Relaxed structures from a DFT study of Te on C's site at the coherent twin boundary on (111) in C (Fd-3m)

They can include metastable forms and reference structures, such as a clean host or a free molecule. Learned potentials proposed many of the starting structures, and made any amorphous part.

A guest at one site (C431Te), relaxed in r2SCAN:
432
Lattice="7.5515 -4.3599 0 0 8.7197 0 0 0 37.0507" pbc="T T T"
Te 0.163 -0.093 1.379
C 3.81 -2.2 1.532
C 6.289 -2.137 1.521
C 5.06 -0.011 1.527
C 6.271 2.132 1.523
C 1.289 2.223 1.523
C 3.781 2.161 1.52
C 2.54 4.343 1.527
C 4.995 4.342 1.521
C 0.019 4.365 1.52
C 2.632 -0.055 1.593
C 1.364 6.468 1.593
C 5.057 -2.919 2.046
C 6.308 -0.704 2.037
C 5.034 1.41 2.037
C 3.764 3.61 2.037
C 1.296 3.655 2.038
C 3.862 -0.756 2.069
C 2.544 1.432 2.062
C 0.012 1.67 2.125
C 6.112 3.514 2.124
C 0.032 5.8 2.062
C 2.586 5.753 2.069
C 1.634 -0.944 2.302
C 5.069 -2.926 3.604
C 3.84 -0.758 3.634
C 6.328 -0.737 3.605
C 2.555 1.435 3.61
C 5.063 1.427 3.604
C 0.033 1.473 3.635
C 1.296 3.622 3.604
C 3.803 3.609 3.605
C 6.293 3.595 3.635
C 0.035 5.789 3.61
C 2.577 5.773 3.634
C 1.372 -0.792 3.713
C 6.322 -3.65 4.118
C 5.084 -1.475 4.133
C 1.311 0.707 4.139
C 3.817 0.7 4.128
C 6.326 0.707 4.121
C 0.038 2.909 4.146
C 2.551 2.888 4.121
C 5.052 2.873 4.146
C 1.303 5.064 4.128
C 3.82 5.055 4.133
C 0.043 7.231 4.139
C 2.603 -1.503 4.211
C 6.331 -3.655 5.665
C 2.586 -1.493 5.713
C 5.082 -1.479 5.676
C 1.3 0.709 5.674
C 3.815 0.704 5.67
C 6.329 0.706 5.667
C 0.039 2.897 5.678
C 2.553 2.886 5.667
C 5.062 2.878 5.678
C 1.298 5.065 5.67
C 3.822 5.058 5.676
C 0.037 7.24 5.674
C 3.831 -2.211 6.208
C 6.334 -2.2 6.185
C 0.038 -0.022 6.179
C 2.562 -0.024 6.192
C 5.074 -0.022 6.183
C 1.297 2.162 6.185
C 3.808 2.156 6.187
C 6.327 2.156 6.185
C 0.037 4.344 6.187
C 2.556 4.337 6.183
C 5.073 4.334 6.185
C 1.302 6.513 6.192
C 3.821 -2.206 7.732
C 6.33 -2.201 7.722
C 0.035 -0.02 7.717
C 2.554 -0.019 7.724
C 5.07 -0.02 7.72
C 1.294 2.162 7.72
C 3.808 2.159 7.721
C 6.326 2.159 7.721
C 0.034 4.343 7.722
C 2.553 4.339 7.72
C 5.072 4.338 7.722
C 1.293 6.518 7.724
C 5.073 -2.929 8.243
C 1.293 -0.746 8.235
C 3.812 -0.747 8.239
C 6.327 -0.746 8.236
C 0.035 1.434 8.235
C 2.55 1.435 8.238
C 5.067 1.433 8.236
C 1.292 3.615 8.236
C 3.81 3.613 8.236
C 6.327 3.613 8.235
C 0.033 5.794 8.238
C 2.553 5.792 8.239
C 5.066 -2.925 9.8
C 1.287 -0.743 9.796
C 3.806 -0.743 9.798
C 6.322 -0.743 9.797
C 0.03 1.437 9.796
C 2.546 1.437 9.797
C 5.063 1.437 9.797
C 1.287 3.617 9.797
C 3.805 3.617 9.797
C 6.322 3.616 9.796
C 0.028 5.797 9.797
C 2.547 5.796 9.798
C 3.804 -2.196 10.313
C 6.322 -2.196 10.313
C 0.028 -0.016 10.312
C 2.545 -0.016 10.312
C 5.062 -0.016 10.312
C 1.286 2.164 10.312
C 3.803 2.164 10.312
C 6.32 2.164 10.312
C 0.027 4.344 10.312
C 2.545 4.344 10.312
C 5.063 4.343 10.313
C 1.286 6.524 10.312
C 3.799 -2.193 11.847
C 6.316 -2.193 11.847
C 0.023 -0.013 11.846
C 2.54 -0.013 11.847
C 5.057 -0.013 11.847
C 1.281 2.167 11.847
C 3.799 2.167 11.847
C 6.316 2.167 11.847
C 0.023 4.347 11.847
C 2.54 4.347 11.847
C 5.057 4.346 11.847
C 1.281 6.527 11.847
C 6.315 -3.646 12.358
C 2.539 -1.466 12.358
C 5.056 -1.466 12.359
C 1.28 0.714 12.358
C 3.797 0.714 12.358
C 6.314 0.714 12.358
C 0.022 2.894 12.359
C 2.539 2.894 12.358
C 5.056 2.894 12.359
C 1.28 5.074 12.358
C 3.797 5.074 12.359
C 0.021 7.254 12.358
C 6.31 -3.643 13.894
C 2.534 -1.463 13.894
C 5.051 -1.463 13.894
C 1.275 0.717 13.894
C 3.792 0.717 13.894
C 6.31 0.717 13.894
C 0.017 2.897 13.894
C 2.534 2.897 13.894
C 5.051 2.897 13.894
C 1.275 5.077 13.894
C 3.793 5.077 13.894
C 0.017 7.257 13.894
C 5.05 -2.915 14.406
C 1.274 -0.735 14.406
C 3.791 -0.735 14.406
C 6.308 -0.735 14.406
C 0.015 1.445 14.406
C 2.532 1.445 14.406
C 5.05 1.445 14.406
C 1.274 3.625 14.406
C 3.791 3.624 14.406
C 6.308 3.624 14.406
C 0.015 5.804 14.406
C 2.532 5.804 14.406
C 5.045 -2.913 15.941
C 1.269 -0.733 15.941
C 3.786 -0.733 15.941
C 6.304 -0.733 15.941
C 0.011 1.447 15.941
C 2.528 1.447 15.941
C 5.045 1.447 15.941
C 1.269 3.627 15.941
C 3.786 3.627 15.941
C 6.304 3.627 15.941
C 0.011 5.807 15.941
C 2.528 5.807 15.941
C 3.785 -2.185 16.453
C 6.302 -2.185 16.453
C 0.009 -0.005 16.453
C 2.526 -0.005 16.453
C 5.043 -0.005 16.453
C 1.268 2.175 16.453
C 3.785 2.175 16.453
C 6.302 2.175 16.453
C 0.009 4.355 16.453
C 2.526 4.355 16.453
C 5.043 4.355 16.453
C 1.268 6.535 16.453
C 3.78 -2.182 17.989
C 6.297 -2.182 17.989
C 0.004 -0.002 17.989
C 2.522 -0.002 17.989
C 5.039 -0.002 17.989
C 1.263 2.178 17.989
C 3.78 2.178 17.989
C 6.297 2.178 17.989
C 0.004 4.357 17.989
C 2.522 4.357 17.989
C 5.039 4.357 17.989
C 1.263 6.537 17.989
C 6.296 -3.635 18.5
C 2.52 -1.455 18.5
C 5.037 -1.455 18.5
C 1.262 0.725 18.5
C 3.779 0.725 18.5
C 6.296 0.725 18.5
C 0.003 2.905 18.5
C 2.52 2.905 18.5
C 5.037 2.905 18.5
C 1.262 5.085 18.5
C 3.779 5.085 18.5
C 0.003 7.265 18.5
C 6.291 -3.632 20.036
C 2.515 -1.452 20.036
C 5.033 -1.452 20.036
C 7.55 -1.452 20.036
C 1.257 0.728 20.036
C 3.774 0.728 20.036
C 6.291 0.728 20.036
C 2.515 2.908 20.036
C 5.033 2.908 20.036
C 7.55 2.908 20.036
C 1.257 5.088 20.036
C 3.774 5.088 20.036
C 5.031 -2.905 20.547
C 7.548 -2.905 20.547
C 1.255 -0.725 20.547
C 3.772 -0.725 20.547
C 6.29 -0.725 20.547
C 2.514 1.455 20.547
C 5.031 1.455 20.547
C 7.548 1.455 20.547
C 1.255 3.635 20.547
C 3.772 3.635 20.547
C 6.29 3.635 20.547
C 2.514 5.815 20.547
C 5.026 -2.902 22.083
C 7.543 -2.902 22.083
C 1.251 -0.722 22.083
C 3.768 -0.722 22.083
C 6.285 -0.722 22.083
C 2.509 1.458 22.083
C 5.026 1.458 22.083
C 7.543 1.458 22.083
C 1.251 3.638 22.083
C 3.768 3.638 22.083
C 6.285 3.638 22.083
C 2.509 5.818 22.083
C 7.542 -4.354 22.595
C 3.766 -2.174 22.595
C 6.283 -2.174 22.595
C 2.508 0.006 22.595
C 5.025 0.006 22.595
C 7.542 0.006 22.595
C 1.249 2.185 22.595
C 3.766 2.185 22.595
C 6.283 2.185 22.595
C 2.508 4.365 22.595
C 5.025 4.365 22.595
C 1.249 6.545 22.595
C 7.537 -4.352 24.13
C 3.762 -2.172 24.13
C 6.279 -2.172 24.13
C 2.503 0.008 24.13
C 5.02 0.008 24.13
C 7.537 0.008 24.13
C 1.244 2.188 24.13
C 3.762 2.188 24.13
C 6.279 2.188 24.13
C 2.503 4.368 24.13
C 5.02 4.368 24.13
C 1.244 6.548 24.13
C 6.277 -3.624 24.642
C 2.501 -1.444 24.642
C 5.019 -1.444 24.642
C 7.536 -1.444 24.642
C 1.243 0.736 24.642
C 3.76 0.736 24.642
C 6.277 0.736 24.642
C 2.502 2.916 24.642
C 5.019 2.916 24.642
C 7.536 2.916 24.642
C 1.243 5.096 24.642
C 3.76 5.096 24.642
C 6.272 -3.621 26.176
C 2.497 -1.441 26.176
C 5.014 -1.441 26.176
C 7.531 -1.441 26.176
C 1.238 0.739 26.176
C 3.755 0.739 26.176
C 6.273 0.738 26.176
C 2.497 2.918 26.176
C 5.014 2.918 26.176
C 7.531 2.918 26.176
C 1.238 5.098 26.176
C 3.755 5.098 26.176
C 5.012 -2.894 26.692
C 7.53 -2.894 26.692
C 1.236 -0.714 26.691
C 3.754 -0.714 26.691
C 6.271 -0.714 26.691
C 2.495 1.466 26.692
C 5.013 1.466 26.692
C 7.53 1.466 26.692
C 1.237 3.646 26.692
C 3.754 3.646 26.691
C 6.271 3.646 26.692
C 2.495 5.826 26.691
C 5.006 -2.89 28.251
C 7.524 -2.891 28.251
C 1.231 -0.711 28.251
C 3.748 -0.71 28.251
C 6.265 -0.711 28.251
C 2.49 1.469 28.252
C 5.007 1.469 28.251
C 7.524 1.468 28.252
C 1.232 3.649 28.251
C 3.749 3.649 28.251
C 6.266 3.649 28.251
C 2.489 5.829 28.251
C 6.264 -3.616 28.767
C 2.487 -1.436 28.765
C 5.004 -1.436 28.766
C 7.523 -1.437 28.766
C 1.23 0.744 28.767
C 3.748 0.743 28.767
C 6.264 0.742 28.767
C 2.489 2.924 28.767
C 5.006 2.923 28.766
C 7.523 2.923 28.767
C 1.23 5.102 28.767
C 3.746 5.104 28.766
C 6.258 -3.613 30.301
C 2.482 -1.433 30.299
C 4.999 -1.433 30.3
C 7.519 -1.434 30.299
C 1.226 0.747 30.303
C 3.744 0.746 30.302
C 6.26 0.744 30.302
C 2.486 2.927 30.302
C 5.002 2.926 30.299
C 7.518 2.924 30.303
C 1.226 5.104 30.302
C 3.74 5.107 30.3
C 7.517 -4.34 30.813
C 3.736 -2.157 30.81
C 6.256 -2.157 30.809
C 2.485 0.021 30.813
C 5 0.02 30.816
C 7.518 0.016 30.813
C 1.226 2.202 30.813
C 3.745 2.201 30.813
C 6.258 2.197 30.813
C 2.483 4.38 30.816
C 4.996 4.381 30.809
C 1.225 6.558 30.813
C 7.512 -4.337 32.347
C 3.73 -2.153 32.344
C 6.248 -2.153 32.341
C 2.483 0.024 32.349
C 7.514 0.017 32.349
C 1.224 2.206 32.348
C 3.743 2.204 32.349
C 6.253 2.197 32.348
C 4.989 4.385 32.341
C 1.221 6.557 32.349
C 4.996 0.021 32.357
C 2.479 4.383 32.357
C 4.978 -2.874 32.843
C 7.508 -2.875 32.848
C 6.244 3.655 32.848
C 1.225 -0.707 32.856
C 3.736 -0.703 32.87
C 6.253 -0.705 32.867
C 2.49 1.482 32.855
C 4.996 1.473 32.87
C 7.513 1.463 32.855
C 1.223 3.657 32.87
C 3.737 3.657 32.867
C 2.477 5.836 32.87
C 4.966 -2.867 34.367
C 7.502 -2.868 34.37
C 1.224 -0.707 34.384
C 3.734 -0.702 34.42
C 6.252 -0.704 34.413
C 2.492 1.485 34.385
C 4.995 1.471 34.418
C 7.511 1.459 34.385
C 1.223 3.659 34.418
C 3.736 3.657 34.413
C 6.235 3.656 34.37
C 2.475 5.837 34.42
C 6.198 -3.578 34.844
C 2.478 -1.431 34.937
C 4.991 -1.428 34.925
C 7.514 -1.426 34.921
C 3.735 0.747 34.936
C 6.257 0.744 34.928
C 1.238 0.77 34.854
C 2.484 2.929 34.928
C 4.992 2.926 34.921
C 7.504 2.903 34.854
C 1.221 5.112 34.936
C 3.732 5.111 34.925
C 6.202 -3.581 36.352
C 1.221 0.765 36.352
C 7.5 2.92 36.352
C 7.441 -4.296 36.515
C 2.487 -1.436 36.501
C 5.004 -1.432 36.485
C 7.524 -1.427 36.478
C 3.736 0.738 36.5
C 6.266 0.743 36.484
C 2.49 2.922 36.484
C 4.998 2.918 36.478
C 1.229 5.115 36.5
C 3.742 5.102 36.485
C 3.758 -2.17 37.018
C 6.267 -2.153 36.982
C 2.464 -0.006 37.028
C 5.01 0.011 37.011
C 7.534 0.024 37.01
C 1.228 2.199 36.982
C 3.747 2.183 37.01
C 6.261 2.197 36.982
C 2.495 4.376 37.011
C 4.998 4.369 36.982
C 1.237 6.589 37.028

A guest at one site (C431Te), relaxed in r2SCAN:
432
Lattice="7.5515 -4.3599 0 0 8.7197 0 0 0 37.0507" pbc="T T T"
Te 0.18 0.102 1.398
C 3.8 -2.186 1.526
C 5.045 0.017 1.526
C 3.772 2.177 1.52
C 6.274 2.153 1.516
C 0.008 4.382 1.525
C 2.538 4.358 1.526
C 5.003 4.355 1.516
C 6.266 -2.086 1.561
C 2.597 -0.04 1.555
C 1.265 2.267 1.555
C 1.328 6.468 1.562
C 6.283 -0.665 2.047
C 5.024 1.442 2.035
C 3.763 3.628 2.035
C 2.567 5.772 2.047
C 5.043 -2.896 2.052
C 3.845 -0.735 2.056
C 2.52 1.453 2.059
C 6.148 3.548 2.097
C 1.287 3.695 2.056
C 0.015 5.813 2.053
C 7.507 -2.55 2.232
C 1.547 7.773 2.234
C 5.048 -2.896 3.605
C 3.814 -0.725 3.617
C 6.306 -0.693 3.618
C 2.536 1.462 3.606
C 5.047 1.461 3.6
C 3.79 3.637 3.6
C 6.29 3.63 3.623
C 1.281 3.663 3.617
C 0.017 5.818 3.605
C 2.554 5.805 3.619
C 1.337 -0.772 3.679
C 0.001 1.541 3.678
C 6.302 -3.612 4.128
C 5.06 -1.439 4.129
C 1.287 0.741 4.133
C 3.796 0.733 4.12
C 6.305 0.745 4.126
C 2.534 2.919 4.12
C 5.04 2.908 4.136
C 1.285 5.099 4.129
C 3.799 5.086 4.126
C 0.025 7.261 4.128
C 2.576 -1.467 4.182
C 0.019 2.961 4.181
C 6.309 -3.622 5.668
C 2.561 -1.457 5.696
C 5.059 -1.444 5.672
C 1.281 0.738 5.669
C 3.796 0.736 5.665
C 6.31 0.743 5.67
C 0.02 2.943 5.696
C 2.536 2.917 5.665
C 5.047 2.912 5.672
C 1.28 5.101 5.672
C 3.8 5.091 5.67
C 0.019 7.273 5.668
C 3.807 -2.177 6.197
C 6.314 -2.165 6.188
C 0.019 0.009 6.176
C 2.542 0.008 6.185
C 5.055 0.011 6.181
C 1.279 2.196 6.185
C 3.792 2.188 6.182
C 6.31 2.19 6.183
C 0.019 4.383 6.197
C 2.538 4.37 6.181
C 5.053 4.367 6.183
C 1.284 6.548 6.188
C 3.801 -2.175 7.726
C 6.312 -2.171 7.721
C 0.018 0.009 7.716
C 2.537 0.01 7.72
C 5.053 0.01 7.718
C 1.278 2.19 7.72
C 3.792 2.188 7.718
C 6.31 2.19 7.72
C 0.018 4.377 7.726
C 2.536 4.369 7.718
C 5.053 4.368 7.72
C 1.277 6.549 7.721
C 5.055 -2.9 8.24
C 1.277 -0.717 8.233
C 3.796 -0.719 8.236
C 6.311 -0.716 8.236
C 0.019 1.462 8.233
C 2.535 1.462 8.236
C 5.051 1.462 8.234
C 1.277 3.644 8.236
C 3.793 3.641 8.234
C 6.311 3.642 8.234
C 0.017 5.825 8.24
C 2.537 5.821 8.236
C 5.051 -2.9 9.798
C 1.274 -0.719 9.795
C 3.792 -0.719 9.796
C 6.308 -0.719 9.796
C 0.016 1.461 9.795
C 2.533 1.461 9.796
C 5.049 1.461 9.795
C 1.274 3.641 9.796
C 3.791 3.64 9.795
C 6.309 3.641 9.795
C 0.015 5.822 9.798
C 2.533 5.82 9.796
C 3.791 -2.173 10.312
C 6.308 -2.173 10.311
C 0.015 0.007 10.31
C 2.532 0.007 10.311
C 5.049 0.007 10.311
C 1.273 2.187 10.311
C 3.791 2.187 10.311
C 6.307 2.188 10.312
C 0.015 4.367 10.312
C 2.532 4.367 10.311
C 5.049 4.366 10.312
C 1.274 6.547 10.311
C 3.788 -2.174 11.846
C 6.306 -2.174 11.846
C 0.013 0.006 11.845
C 2.53 0.006 11.846
C 5.047 0.006 11.846
C 1.271 2.186 11.846
C 3.788 2.186 11.846
C 6.305 2.186 11.846
C 0.012 4.366 11.846
C 2.53 4.366 11.846
C 5.047 4.365 11.846
C 1.271 6.546 11.846
C 6.305 -3.628 12.358
C 2.529 -1.448 12.358
C 5.046 -1.448 12.358
C 1.27 0.732 12.357
C 3.787 0.732 12.358
C 6.305 0.732 12.358
C 0.012 2.912 12.358
C 2.529 2.912 12.358
C 5.046 2.912 12.358
C 1.27 5.092 12.358
C 3.788 5.092 12.358
C 0.012 7.272 12.358
C 6.302 -3.629 13.894
C 2.527 -1.449 13.894
C 5.044 -1.449 13.894
C 1.268 0.731 13.893
C 3.785 0.731 13.894
C 6.302 0.731 13.894
C 0.009 2.911 13.894
C 2.526 2.911 13.894
C 5.044 2.911 13.894
C 1.268 5.091 13.894
C 3.785 5.091 13.894
C 0.009 7.271 13.894
C 5.043 -2.903 14.405
C 1.267 -0.723 14.405
C 3.784 -0.723 14.405
C 6.302 -0.723 14.405
C 0.009 1.457 14.405
C 2.526 1.457 14.405
C 5.043 1.457 14.405
C 1.267 3.637 14.405
C 3.784 3.637 14.405
C 6.302 3.637 14.405
C 0.009 5.817 14.405
C 2.526 5.817 14.405
C 5.041 -2.904 15.941
C 1.265 -0.724 15.941
C 3.782 -0.724 15.941
C 6.299 -0.724 15.941
C 0.006 1.456 15.941
C 2.523 1.456 15.941
C 5.041 1.456 15.941
C 1.265 3.636 15.941
C 3.782 3.636 15.941
C 6.299 3.636 15.941
C 0.006 5.815 15.941
C 2.523 5.815 15.941
C 3.781 -2.178 16.453
C 6.298 -2.178 16.453
C 0.005 0.002 16.453
C 2.523 0.002 16.453
C 5.04 0.002 16.453
C 1.264 2.182 16.453
C 3.781 2.182 16.453
C 6.298 2.182 16.453
C 0.005 4.362 16.453
C 2.523 4.362 16.453
C 5.04 4.362 16.453
C 1.264 6.542 16.453
C 3.779 -2.179 17.989
C 6.296 -2.179 17.989
C 0.003 0.001 17.989
C 2.52 0.001 17.989
C 5.037 0.001 17.989
C 1.262 2.181 17.989
C 3.779 2.18 17.989
C 6.296 2.18 17.989
C 0.003 4.36 17.989
C 2.52 4.36 17.989
C 5.037 4.36 17.989
C 1.262 6.54 17.989
C 6.295 -3.633 18.501
C 2.519 -1.453 18.501
C 5.037 -1.453 18.501
C 1.261 0.727 18.501
C 3.778 0.727 18.501
C 6.295 0.727 18.501
C 0.002 2.907 18.501
C 2.519 2.907 18.501
C 5.037 2.907 18.501
C 1.261 5.087 18.501
C 3.778 5.087 18.501
C 0.002 7.267 18.501
C 5.034 -1.454 20.037
C 1.258 0.725 20.037
C 3.776 0.725 20.037
C 6.293 0.725 20.037
C 0 2.905 20.037
C 2.517 2.905 20.037
C 5.034 2.905 20.037
C 1.258 5.085 20.037
C 3.776 5.085 20.037
C 6.293 5.085 20.037
C 0 7.265 20.037
C 2.517 7.265 20.037
C 7.551 -2.908 20.548
C 3.775 -0.728 20.548
C 6.292 -0.728 20.548
C 2.516 1.452 20.548
C 5.033 1.452 20.548
C 7.551 1.452 20.548
C 1.258 3.632 20.548
C 3.775 3.632 20.548
C 6.292 3.632 20.548
C 2.516 5.812 20.548
C 5.033 5.812 20.548
C 1.258 7.991 20.548
C 7.548 -2.909 22.084
C 3.772 -0.73 22.084
C 6.29 -0.73 22.084
C 2.514 1.45 22.084
C 5.031 1.45 22.084
C 7.548 1.45 22.084
C 1.255 3.63 22.084
C 3.773 3.63 22.084
C 6.29 3.63 22.084
C 2.514 5.81 22.084
C 5.031 5.81 22.084
C 1.255 7.99 22.084
C 6.289 -2.183 22.596
C 2.513 -0.003 22.596
C 5.03 -0.003 22.596
C 7.547 -0.003 22.596
C 1.255 2.177 22.596
C 3.772 2.177 22.596
C 6.289 2.177 22.596
C 2.513 4.357 22.596
C 5.03 4.357 22.596
C 7.548 4.357 22.596
C 1.255 6.536 22.596
C 3.772 6.536 22.596
C 6.287 -2.185 24.132
C 2.511 -0.005 24.132
C 5.028 -0.005 24.132
C 7.545 -0.005 24.132
C 1.252 2.175 24.132
C 3.769 2.175 24.132
C 6.287 2.175 24.132
C 2.511 4.355 24.132
C 5.028 4.355 24.132
C 7.545 4.355 24.132
C 1.252 6.535 24.132
C 3.769 6.535 24.132
C 5.027 -1.458 24.644
C 7.544 -1.458 24.644
C 1.252 0.722 24.644
C 3.769 0.722 24.644
C 6.286 0.722 24.644
C 2.51 2.901 24.644
C 5.027 2.902 24.644
C 7.544 2.901 24.644
C 1.251 5.081 24.644
C 3.769 5.081 24.644
C 6.286 5.081 24.644
C 2.51 7.261 24.644
C 5.025 -1.46 26.178
C 7.542 -1.46 26.178
C 1.249 0.72 26.178
C 3.766 0.72 26.178
C 6.283 0.72 26.178
C 2.508 2.9 26.178
C 5.025 2.9 26.178
C 7.542 2.9 26.178
C 1.249 5.08 26.178
C 3.766 5.08 26.178
C 6.283 5.08 26.178
C 2.507 7.26 26.178
C 7.541 -2.914 26.694
C 3.765 -0.733 26.694
C 6.283 -0.734 26.693
C 2.507 1.447 26.694
C 5.024 1.446 26.694
C 7.541 1.446 26.694
C 1.248 3.626 26.694
C 3.765 3.627 26.694
C 6.283 3.626 26.694
C 2.507 5.806 26.693
C 5.024 5.806 26.694
C 1.248 7.986 26.694
C 7.539 -2.915 28.254
C 3.762 -0.735 28.253
C 6.28 -0.735 28.253
C 2.505 1.445 28.255
C 5.022 1.445 28.254
C 7.538 1.444 28.254
C 1.246 3.624 28.253
C 3.763 3.625 28.254
C 6.28 3.625 28.254
C 2.504 5.805 28.253
C 5.021 5.805 28.254
C 1.245 7.985 28.254
C 5.02 -1.461 28.769
C 7.538 -1.463 28.768
C 1.245 0.718 28.77
C 3.763 0.718 28.77
C 6.279 0.717 28.769
C 2.504 2.898 28.77
C 5.021 2.898 28.769
C 7.538 2.897 28.77
C 1.245 5.077 28.769
C 3.761 5.078 28.769
C 6.279 5.078 28.77
C 2.503 7.258 28.768
C 5.017 -1.462 30.304
C 7.536 -1.464 30.302
C 1.243 0.717 30.306
C 3.761 0.717 30.305
C 6.277 0.714 30.304
C 2.502 2.897 30.305
C 5.019 2.897 30.302
C 7.535 2.895 30.305
C 1.243 5.074 30.304
C 3.758 5.078 30.304
C 6.276 5.077 30.305
C 2.5 7.257 30.302
C 6.274 -2.188 30.814
C 2.503 -0.01 30.816
C 5.018 -0.011 30.819
C 7.535 -0.015 30.814
C 1.243 2.171 30.816
C 3.762 2.171 30.816
C 6.276 2.167 30.815
C 2.5 4.35 30.819
C 7.535 4.349 30.816
C 5.015 4.35 30.814
C 1.243 6.527 30.814
C 3.755 6.532 30.814
C 6.269 -2.188 32.349
C 7.534 -0.018 32.349
C 6.273 2.163 32.349
C 5.01 4.35 32.349
C 1.241 6.522 32.349
C 3.751 6.532 32.349
C 2.503 -0.01 32.353
C 5.016 -0.012 32.36
C 1.243 2.171 32.353
C 3.762 2.171 32.352
C 2.498 4.349 32.36
C 7.532 4.348 32.351
C 7.53 -2.911 32.858
C 3.757 -0.737 32.873
C 6.273 -0.739 32.871
C 2.509 1.448 32.859
C 5.016 1.44 32.871
C 7.533 1.425 32.853
C 1.241 3.621 32.873
C 3.756 3.623 32.871
C 6.266 3.617 32.853
C 2.497 5.802 32.871
C 5.001 5.81 32.853
C 1.244 7.976 32.858
C 7.527 -2.908 34.384
C 3.757 -0.736 34.421
C 6.273 -0.74 34.418
C 2.51 1.448 34.39
C 5.015 1.439 34.417
C 7.533 1.416 34.379
C 1.242 3.621 34.421
C 3.754 3.623 34.417
C 6.261 3.614 34.377
C 2.497 5.801 34.419
C 4.993 5.815 34.379
C 1.246 7.972 34.384
C 5.014 -1.462 34.932
C 7.533 -1.462 34.932
C 1.258 0.726 34.857
C 3.757 0.716 34.934
C 6.275 0.71 34.928
C 7.532 2.847 34.86
C 2.499 2.894 34.934
C 5.011 2.893 34.924
C 1.242 5.073 34.932
C 3.753 5.079 34.928
C 6.232 5.099 34.86
C 2.501 7.254 34.932
C 1.243 0.717 36.372
C 7.515 2.857 36.363
C 6.232 5.079 36.363
C 5.025 -1.462 36.493
C 7.537 -1.455 36.49
C 3.758 0.716 36.491
C 6.278 0.716 36.486
C 2.5 2.895 36.491
C 5.012 2.893 36.48
C 7.46 4.307 36.526
C 1.247 5.082 36.493
C 3.759 5.078 36.486
C 2.509 7.253 36.491
C 6.29 -2.179 37.005
C 2.497 -0.023 37.009
C 5.024 -0.006 37.011
C 7.543 0.002 37.014
C 1.229 2.173 37.009
C 3.755 2.167 37.01
C 6.272 2.169 36.984
C 5.015 4.346 36.984
C 2.507 4.352 37.011
C 1.258 6.536 37.005
C 3.774 6.53 37.014
